Relaxed surfaces of HfNa2O3 (C2/m)

Miller indices refer to the conventional cell with roughly a = 5.6 Å, b = 9.7 Å, c = 5.8 Å, beta = 109.0°. A slab's termination, or an adsorbate's site, needn't be the most stable one. Unless it was free, the lattice is the bulk crystal's, which may come from another functional.

A (10-1) slab (10 Hf, 20 Na and 30 O atoms), relaxed in r2SCAN:
60
Lattice="6.5693 0 0 0 9.6512 0 0 0 24.6881" pbc="T T F"
O 1.235 0 7.49
O 5.109 2.974 7.503
Na 3.493 4.826 7.543
Na 6.557 4.826 7.505
O 5.109 6.677 7.503
Na 3.266 1.539 7.581
Na 3.266 8.112 7.581
O 5.133 0 7.838
Hf 6.473 1.621 7.887
Hf 6.473 8.03 7.887
O 1.496 2.982 7.951
O 1.496 6.669 7.951
O 0.031 1.753 9.868
O 2.96 4.826 9.927
O 0.031 7.898 9.868
Na 1.616 0 10.007
Hf 1.606 3.231 10
Na 4.859 3.322 10.01
Na 4.859 6.329 10.01
Hf 1.606 6.42 10
Na 4.757 0 10.063
O 0.235 4.826 10.073
O 3.107 1.796 10.248
O 3.107 7.855 10.248
O 1.606 3.047 12.112
O 1.606 6.604 12.112
O 4.485 0 12.309
Na 6.414 1.527 12.344
Hf 3.129 1.627 12.344
Na 3.129 4.826 12.344
Na 6.414 4.826 12.344
Hf 3.129 8.024 12.344
Na 6.414 8.124 12.344
O 1.774 0 12.379
O 4.653 3.047 12.576
O 4.653 6.604 12.576
O 3.152 1.796 14.44
O 3.152 7.855 14.44
Na 1.502 0 14.625
O 6.024 4.826 14.615
Na 4.643 0 14.681
Hf 4.653 3.231 14.688
Na 1.4 3.322 14.678
Na 1.4 6.329 14.678
Hf 4.653 6.42 14.688
O 6.227 1.753 14.82
O 3.299 4.826 14.761
O 6.227 7.898 14.82
O 4.763 2.982 16.737
O 4.763 6.669 16.737
O 1.126 0 16.85
Hf 6.355 1.621 16.802
Hf 6.355 8.03 16.802
Na 2.993 1.539 17.107
Na 2.766 4.826 17.145
Na 2.993 8.112 17.107
O 5.023 0 17.198
O 1.15 2.974 17.185
Na 6.271 4.826 17.183
O 1.15 6.677 17.185

A (131) slab (10 Hf, 20 Na and 30 O atoms), relaxed in r2SCAN:
60
Lattice="7.3271 0 0 -3.1353 8.7146 0 0 0 24.5983" pbc="T T F"
O 1.056 0.091 7.47
Na 3.13 1.166 7.516
Na 0.337 2.529 7.481
O 2.662 3.456 7.524
O -0.93 4.968 7.469
Na 1.569 5.467 7.605
Na 2.981 8.356 7.579
O 4.004 6.113 7.833
O 5.347 2.148 7.918
Hf 4.503 4.081 7.867
Hf -1.429 6.996 7.861
O 0.605 7.545 7.935
O 4.564 3.898 9.843
Na 2.256 3.314 9.918
O -1.27 7.07 9.852
O 2.702 8.569 9.936
Na 0.974 0.488 9.978
O 3.406 1.037 10.039
Hf 5.328 1.874 9.967
Na -0.575 4.778 9.962
Hf 0.804 7.724 9.993
Na 3.749 6.306 10.119
O -0.009 2.516 10.196
O 1.517 5.761 10.213
O 5.418 2.047 12.082
O 0.727 7.533 12.09
O 2.006 3.535 12.244
Na 3.11 1.24 12.339
Hf 0.102 2.669 12.301
Na 4.451 4.12 12.299
Hf 1.473 5.572 12.297
Na -1.536 7 12.26
Na 2.883 8.478 12.299
O -0.432 4.706 12.354
O 0.847 0.708 12.508
O 3.483 6.194 12.516
O 0.057 2.48 14.385
O 1.583 5.725 14.403
Na 5.152 1.934 14.479
Hf 0.771 0.517 14.605
Na 2.149 3.463 14.636
Hf 3.574 6.366 14.632
O -1.832 7.204 14.559
Na 0.6 7.753 14.621
O 2.844 1.17 14.746
Na -0.681 4.927 14.681
O 3.064 8.387 14.662
O 4.338 4.342 14.755
O 0.969 0.696 16.664
Hf 3.003 1.244 16.738
Hf 4.398 4.16 16.731
O 3.555 6.093 16.68
O 4.898 2.128 16.766
Na 0.006 2.774 16.993
Na 2.785 8.599 17.019
O 2.505 3.273 17.129
O -1.088 4.785 17.074
Na 1.237 5.711 17.117
Na -1.556 7.075 17.083
O 0.518 8.15 17.129

A (001) slab (8 Hf, 16 Na and 24 O atoms), relaxed in r2SCAN:
48
Lattice="5.5758 0 0 0.0221 9.6703 0 0 0 25.8839" pbc="T T F"
Na 0.346 7.287 7.786
Na 0.261 0.673 7.859
Na 2.992 3.015 7.914
O 4.035 1.157 8.988
O 1.263 2.228 9.039
O 1.549 8.887 9.012
O 1.31 5.863 9.098
O 4.159 7.124 9.107
O 4.395 4.081 9.161
Hf 2.379 7.273 10.148
Hf 2.349 0.822 10.186
Hf 5.127 2.505 10.246
Hf 5.144 5.679 10.229
Na 2.322 4.112 10.298
Na 5.132 8.891 10.309
O 3.072 8.913 11.307
O 0.594 1.019 11.362
O 3.363 2.249 11.351
O 0.298 4.058 11.402
O 3.38 5.878 11.387
O 0.63 7.116 11.375
Na 1.439 2.46 12.947
Na 1.512 5.656 12.918
Na 4.226 7.326 12.937
Na 1.384 8.922 12.907
Na 4.281 0.864 12.977
Na 4.153 4.131 12.966
O 5.035 2.671 14.509
O 2.285 3.908 14.497
O 5.368 5.729 14.482
O 2.303 7.538 14.532
O 5.071 8.768 14.522
O 2.593 0.874 14.577
Na 0.533 0.896 15.574
Na 3.343 5.675 15.586
Hf 0.538 7.282 15.637
Hf 3.287 2.514 15.736
Hf 0.521 4.107 15.655
Hf 3.316 8.965 15.698
O 1.27 5.706 16.723
O 1.507 2.663 16.777
O 4.355 3.923 16.786
O 4.402 7.558 16.845
O 4.116 0.9 16.872
O 1.631 8.63 16.896
Na 2.673 6.771 17.97
Na 5.404 9.114 18.025
Na 5.319 2.499 18.098

A (021) slab (12 Hf, 24 Na and 36 O atoms), relaxed in r2SCAN:
72
Lattice="7.3271 0 0 1.3517 11.0916 0 0 0 25.8316" pbc="T T F"
Na 4.661 10.881 7.458
O 5.351 0.512 8.132
Na 0.99 6.791 8.11
Na 0.227 1.255 8.201
O 6.118 6.057 8.182
O 2.624 1.74 8.34
O 3.283 7.411 8.364
Hf 4.474 2.205 8.945
Hf 5.141 7.676 8.875
O 6.462 3.051 8.999
O 7.164 8.62 8.975
Na 1.688 3.555 9.365
Na 2.327 9.076 9.434
O 4.743 9.696 9.486
O 4.062 4.087 9.668
Hf 6.013 4.851 9.804
Hf 6.707 10.384 9.808
O 0.681 5.346 10.337
O 1.355 10.932 10.317
Na 2.949 6.12 10.401
Na 2.266 0.627 10.46
O 4.532 1.224 10.633
O 5.187 6.778 10.618
Na 6.711 1.995 11.133
Na 7.397 7.515 11.088
O 1.542 2.771 11.701
O 2.201 8.342 11.692
Na 4.457 8.91 11.789
O 6.763 9.706 11.825
Na 3.794 3.399 11.866
O 6.099 4.162 11.863
Hf 0.744 4.646 12.327
Hf 1.423 10.189 12.328
O 2.68 5.448 12.637
O 3.353 10.989 12.626
Na 4.451 0.418 12.916
Na 5.127 5.964 12.916
O 6.9 0.939 13.205
O 7.573 6.48 13.194
Hf 1.503 1.739 13.504
Hf 2.182 7.282 13.505
O 3.49 2.222 14.006
Na 5.796 3.018 14.043
O 4.154 7.766 13.968
Na 6.459 8.529 13.966
O 0.725 3.586 14.14
O 1.384 9.157 14.131
Na 2.856 4.413 14.744
Na 3.542 9.933 14.699
O 5.066 5.15 15.213
O 5.721 10.704 15.198
Na 6.635 0.209 15.372
Na 7.304 5.808 15.43
O 1.571 0.996 15.515
O 2.245 6.582 15.495
Hf 3.546 1.544 16.024
Hf 4.24 7.077 16.027
O 6.191 7.841 16.164
O 5.51 2.232 16.345
Na 0.599 2.852 16.397
Na 1.238 8.373 16.467
O 3.791 8.877 16.833
O 3.089 3.309 16.856
Hf 5.779 9.723 16.887
Hf 5.112 4.253 16.956
O 6.97 4.517 17.468
O 7.629 10.188 17.492
O 4.135 5.872 17.65
Na 2.699 10.673 17.631
O 3.551 0.324 17.7
Na 1.935 5.137 17.722
Na 5.592 1.047 18.373
